Relaxed crystal structures

Cs2PdCl5 (P4/mmm), relaxed in r2SCAN+rVV10:
{"group": "P4/mmm", "cell": {"a": 7.117, "c": 5.039}, "sites": [["Cs", "2e", 0, 0.5, 0.5], ["Pd", "1a", 0, 0, 0], ["Cl", "1b", 0, 0, 0.5], ["Cl", "4j", 0.2328, 0.2328, 0]]}

CsICl2 (R-3m), relaxed in PBE:
{"group": "R-3m", "cell": {"a": 6.537, "c": 12.688}, "sites": [["Cs", "3a", 0, 0, 0], ["I", "3b", 0, 0, 0.5], ["Cl", "6c", 0, 0, 0.2972]]}

Cs2Cl3 (P42/mnm), relaxed in r2SCAN+rVV10:
{"group": "P4_2/mnm", "cell": {"a": 8.68, "c": 5.251}, "sites": [["Cs", "4f", 0.3084, 0.3084, 0], ["Cl", "2a", 0, 0, 0], ["Cl", "4d", 0, 0.5, 0.25]]}

Cs3Te2Cl2 (I4/mmm), relaxed in r2SCAN+rVV10:
{"group": "I4/mmm", "cell": {"a": 4.367, "c": 28.111}, "sites": [["Cs", "2a", 0, 0, 0], ["Cs", "4e", 0, 0, 0.1382], ["Cl", "4e", 0, 0, 0.429], ["Te", "4d", 0, 0.5, 0.25]]}

Cs4Te2Cl3 (I4/mmm), relaxed in r2SCAN+rVV10:
{"group": "I4/mmm", "cell": {"a": 4.335, "c": 36.136}, "sites": [["Cs", "4e", 0, 0, 0.055], ["Cs", "4e", 0, 0, 0.1629], ["Cl", "2b", 0, 0, 0.5], ["Cl", "4e", 0, 0, 0.3896], ["Te", "4d", 0, 0.5, 0.25]]}

Cs4Te2Cl3 (P4/mmm), relaxed in r2SCAN+rVV10:
{"group": "P4/mmm", "cell": {"a": 4.334, "c": 18.06}, "sites": [["Cs", "2g", 0, 0, 0.1101], ["Cs", "2g", 0, 0, 0.326], ["Cl", "1c", 0.5, 0.5, 0], ["Cl", "2h", 0.5, 0.5, 0.221], ["Te", "2e", 0, 0.5, 0.5]]}

PdCl3 (Immm), relaxed in r2SCAN+rVV10:
{"group": "Immm", "cell": {"a": 4.938, "b": 3.461, "c": 10.07}, "sites": [["Pd", "2a", 0, 0, 0], ["Cl", "2b", 0, 0.5, 0.5], ["Cl", "4j", 0.5, 0, 0.3414]]}

PdCl2 (Pnnm), relaxed in PBE:
{"group": "Pnnm", "cell": {"a": 4.65, "b": 12.23, "c": 3.406}, "sites": [["Pd", "2b", 0, 0, 0.5], ["Cl", "4g", 0.109, 0.1224, 0]]}

K2PdCl4 (P4/mmm), relaxed in PBE:
{"group": "P4/mmm", "cell": {"a": 7.171, "c": 4.216}, "sites": [["K", "2e", 0, 0.5, 0.5], ["Pd", "1a", 0, 0, 0], ["Cl", "4j", 0.2296, 0.2296, 0]]}

Li2PdCl5 (C2/m), relaxed in r2SCAN+rVV10:
{"group": "I2/m", "cell": {"a": 8.305, "b": 5.085, "c": 7.671, "beta": 91.54}, "sites": [["Pd", "2a", 0, 0, 0], ["Cl", "2b", 0, 0.5, 0], ["Cl", "4i", 0.272, 0, 0.0841], ["Cl", "4i", 0.9347, 0, 0.2929], ["Li", "4i", 0.2079, 0, 0.4076]]}

ZnPdCl5 (I-4), relaxed in PBE:
{"group": "I-4", "cell": {"a": 7.849, "c": 5.194}, "sites": [["Pd", "2a", 0, 0, 0], ["Cl", "2b", 0, 0, 0.5], ["Zn", "2d", 0, 0.5, 0.75], ["Cl", "8g", 0.2849, 0.0948, 0.9817]]}

Cs3Te4Cl2 (Cmmm), no spin, relaxed in r2SCAN+rVV10:
{"group": "Cmmm", "cell": {"a": 4.355, "b": 36.16, "c": 4.237}, "sites": [["Cs", "2a", 0, 0, 0], ["Cs", "4i", 0, 0.1082, 0], ["Cl", "4j", 0, 0.4447, 0.5], ["Te", "4j", 0, 0.1978, 0.5], ["Te", "4i", 0, 0.3032, 0]]}

Na2PdCl5 (C2/m), relaxed in r2SCAN+rVV10:
{"group": "I2/m", "cell": {"a": 9.832, "b": 5.226, "c": 7.778, "beta": 96.13}, "sites": [["Pd", "2a", 0, 0, 0], ["Cl", "2b", 0, 0.5, 0], ["Cl", "4i", 0.2353, 0, 0.0822], ["Cl", "4i", 0.9597, 0, 0.2884], ["Na", "4i", 0.218, 0, 0.4599]]}
